Relaxed structures from a DFT study of gaseous MeCHO; name: acetaldehyde

They can include metastable forms and fragments. An ion may have rearranged or come apart. Learned potentials proposed many of the starting structures.

The neutral form of the molecule with SMILES CC=O (2 C, 4 H and 1 O atoms, singlet), relaxed in ωB97X-D3(BJ):
7
pbc="F F F"
C -0.643 -0.095 -0.039
C 0.843 0.104 0.066
O 1.579 -0.585 0.722
H -1.155 0.811 0.301
H -0.958 -0.952 0.556
H -0.917 -0.242 -1.089
H 1.25 0.958 -0.517

The cation of the molecule with SMILES CC=O (2 C, 4 H and 1 O atoms, charge +1, doublet), relaxed in ωB97X-D3(BJ):
7
pbc="F F F"
C -0.669 -0.116 -0.042
C 0.815 0.118 0.067
O 1.556 -0.562 0.719
H -1.144 0.81 0.305
H -0.971 -0.983 0.541
H -0.877 -0.235 -1.111
H 1.289 0.968 -0.479
